Relaxed structures: Fm-3m Ag(100) on Fm-3m Cs2ZrCl6(100)

13 cells of Ag(100) on 2 of Cs2ZrCl6(100), with [05-1] along [001]; the film is strained by −0.9% and −0.9% in the plane and +1.2% along its normal. The learned potential PET-MAD placed the film on the substrate, for up to three pairs of terminations. DFT then relaxed up to 6 Å on each side of the interface, with the rest of the substrate held and the rest of the film rigid, and the same atoms of each slab alone.

The interface (Ag78Cl48Cs16Zr8), relaxed in r2SCAN+rVV10:
150
Lattice="7.2954 7.2954 0 -7.2954 7.2954 0 0 0 48" pbc="T T F"
Cl 3.64 3.64 7.209
Cl 3.64 10.936 7.209
Cs -3.661 7.294 7.448
Cs 3.635 7.294 7.448
Zr -3.645 3.646 9.703
Cl -1.909 5.397 9.719
Cl 1.902 5.39 9.727
Cl 5.387 5.397 9.719
Cl -5.385 9.187 9.733
Cl -1.909 9.186 9.721
Cl 1.91 9.187 9.733
Cl 5.386 9.186 9.721
Zr -3.645 10.941 9.703
Cl 1.902 12.685 9.727
Cl -3.642 3.646 12.18
Cl -3.642 10.942 12.18
Cs 0.006 3.647 12.307
Cs 0.006 10.942 12.307
Cs -3.646 7.293 12.362
Cs 3.65 7.293 12.362
Cl -0.002 7.291 12.465
Cl -0.002 14.587 12.465
Zr 0 0 14.94
Cl -1.75 1.75 14.94
Cl 1.75 1.75 14.94
Cl -5.546 5.546 14.94
Cl -1.75 5.546 14.94
Cl 1.75 5.546 14.94
Cl 5.546 5.546 14.94
Zr 0 7.295 14.94
Cl -1.75 9.045 14.94
Cl 1.75 9.045 14.94
Cl 0 0 17.415
Cl 0 7.295 17.415
Cs 0 3.648 17.52
Cs -3.648 7.295 17.52
Cs 3.648 7.295 17.52
Cs 0 10.943 17.52
Cl -3.648 3.648 17.624
Cl 3.648 3.648 17.624
Cl -1.898 1.898 20.099
Cl 1.898 1.898 20.099
Zr -3.648 3.648 20.099
Zr 3.648 3.648 20.099
Cl -5.398 5.397 20.099
Cl -1.898 5.397 20.099
Cl 1.898 5.397 20.099
Cl 5.397 5.397 20.099
Cl -1.898 9.193 20.099
Cl 1.898 9.193 20.099
Cl 3.645 3.647 22.575
Cl 3.644 10.942 22.576
Cs 0.003 3.646 22.652
Cs -3.656 7.284 22.7
Cs 3.641 7.303 22.7
Cs -0.003 10.942 22.654
Cl -7.293 7.292 22.794
Cl 0.003 7.293 22.795
Cl -1.75 1.748 25.243
Cl -1.75 5.542 25.244
Cl 1.755 5.568 25.25
Cl 5.517 5.571 25.223
Cl -5.542 9.019 25.245
Cl -1.779 9.012 25.225
Zr -0.011 7.289 25.255
Zr 7.284 7.294 25.256
Cl 1.724 9.04 25.275
Cl 1.724 12.838 25.275
Cs 0.033 3.643 27.401
Cs -0.115 10.939 27.4
Cl -0.039 7.283 27.808
Cl 7.262 7.294 27.803
Ag -0.366 1.272 30.521
Ag 4.677 5.183 30.528
Ag -4.288 6.301 30.516
Ag -1.503 6.872 30.489
Ag 1.339 7.429 30.481
Ag 4.125 8.001 30.515
Ag -4.834 9.122 30.527
Ag 3.567 10.8 30.519
Ag 0.204 13.035 30.546
Ag -0.945 4.07 30.628
Ag 1.894 4.614 30.561
Ag -2.052 9.691 30.554
Ag 0.781 10.237 30.627
Ag -2.056 2.366 32.571
Ag 0.766 2.931 32.57
Ag -2.613 5.203 32.571
Ag 0.205 5.766 32.564
Ag 3.005 6.318 32.553
Ag 5.807 6.873 32.559
Ag -5.969 7.435 32.56
Ag -3.167 7.987 32.553
Ag -0.367 8.538 32.565
Ag 2.451 9.1 32.568
Ag -3.729 10.799 32.58
Ag -0.93 11.369 32.575
Ag 1.896 11.935 32.576
Ag -0.361 1.26 34.621
Ag -0.924 4.065 34.614
Ag 1.881 4.625 34.614
Ag 4.682 5.19 34.617
Ag -4.29 6.313 34.626
Ag -1.488 6.871 34.624
Ag 1.326 7.432 34.624
Ag 4.128 7.991 34.626
Ag -4.845 9.114 34.618
Ag -2.044 9.677 34.616
Ag 0.763 10.239 34.615
Ag 3.568 10.798 34.61
Ag 0.198 13.043 34.62
Ag -2.045 2.381 36.691
Ag 0.761 2.943 36.691
Ag -2.606 5.187 36.691
Ag 0.2 5.749 36.691
Ag 3.006 6.31 36.691
Ag 5.811 6.871 36.691
Ag -5.973 7.432 36.691
Ag -3.168 7.993 36.691
Ag -0.362 8.554 36.691
Ag 2.444 9.116 36.691
Ag -3.729 10.799 36.691
Ag -0.923 11.36 36.691
Ag 1.883 11.922 36.691
Ag -0.364 1.258 38.765
Ag -0.925 4.064 38.765
Ag 1.881 4.625 38.765
Ag 4.687 5.186 38.765
Ag -4.292 6.308 38.765
Ag -1.486 6.869 38.765
Ag 1.32 7.431 38.765
Ag 4.126 7.992 38.765
Ag -4.853 9.114 38.765
Ag -2.047 9.675 38.765
Ag 0.759 10.237 38.765
Ag 3.565 10.798 38.765
Ag 0.198 13.043 38.765
Ag -2.048 2.382 40.799
Ag 0.757 2.943 40.799
Ag -2.61 5.188 40.799
Ag 0.196 5.749 40.799
Ag 3.002 6.31 40.799
Ag 5.808 6.871 40.799
Ag -5.977 7.432 40.799
Ag -3.171 7.993 40.799
Ag -0.365 8.555 40.799
Ag 2.441 9.116 40.799
Ag -3.732 10.799 40.799
Ag -0.926 11.361 40.799
Ag 1.88 11.922 40.799

The strained slab of Fm-3m Ag(100) alone (Ag78), relaxed in r2SCAN+rVV10:
78
Lattice="7.2954 7.2954 0 -7.2954 7.2954 0 0 0 24" pbc="T T F"
Ag -0.361 1.258 6.876
Ag -0.922 4.064 6.876
Ag 1.884 4.626 6.876
Ag 4.689 5.187 6.876
Ag -4.29 6.309 6.876
Ag -1.484 6.87 6.876
Ag 1.322 7.431 6.876
Ag 4.128 7.993 6.876
Ag -4.851 9.115 6.876
Ag -2.045 9.676 6.876
Ag 0.761 10.237 6.876
Ag 3.567 10.799 6.876
Ag 0.2 13.043 6.876
Ag -2.044 2.38 8.904
Ag 0.762 2.942 8.904
Ag -2.606 5.186 8.904
Ag 0.2 5.748 8.904
Ag 3.006 6.309 8.904
Ag 5.812 6.87 8.904
Ag -5.973 7.431 8.904
Ag -3.167 7.992 8.904
Ag -0.361 8.554 8.904
Ag 2.445 9.115 8.904
Ag -3.728 10.798 8.904
Ag -0.922 11.359 8.904
Ag 1.884 11.921 8.904
Ag -0.36 1.258 10.959
Ag -0.921 4.064 10.959
Ag 1.885 4.625 10.959
Ag 4.691 5.186 10.959
Ag -4.288 6.309 10.959
Ag -1.482 6.87 10.959
Ag 1.323 7.431 10.959
Ag 4.129 7.992 10.959
Ag -4.85 9.115 10.959
Ag -2.044 9.676 10.959
Ag 0.762 10.237 10.959
Ag 3.568 10.798 10.959
Ag 0.201 13.043 10.959
Ag -2.043 2.38 13.033
Ag 0.763 2.942 13.033
Ag -2.604 5.186 13.033
Ag 0.202 5.748 13.033
Ag 3.008 6.309 13.033
Ag 5.814 6.87 13.033
Ag -5.971 7.431 13.033
Ag -3.165 7.992 13.033
Ag -0.359 8.553 13.033
Ag 2.447 9.115 13.033
Ag -3.726 10.798 13.033
Ag -0.92 11.359 13.033
Ag 1.885 11.921 13.033
Ag -0.361 1.257 15.107
Ag -0.923 4.063 15.107
Ag 1.883 4.624 15.107
Ag 4.689 5.185 15.107
Ag -4.29 6.307 15.107
Ag -1.484 6.868 15.107
Ag 1.322 7.43 15.107
Ag 4.128 7.991 15.107
Ag -4.851 9.113 15.107
Ag -2.045 9.674 15.107
Ag 0.761 10.236 15.107
Ag 3.567 10.797 15.107
Ag 0.2 13.042 15.107
Ag -2.046 2.381 17.141
Ag 0.76 2.942 17.141
Ag -2.607 5.187 17.141
Ag 0.199 5.748 17.141
Ag 3.005 6.309 17.141
Ag 5.81 6.87 17.141
Ag -5.974 7.431 17.141
Ag -3.169 7.992 17.141
Ag -0.363 8.554 17.141
Ag 2.443 9.115 17.141
Ag -3.73 10.798 17.141
Ag -0.924 11.36 17.141
Ag 1.882 11.921 17.141
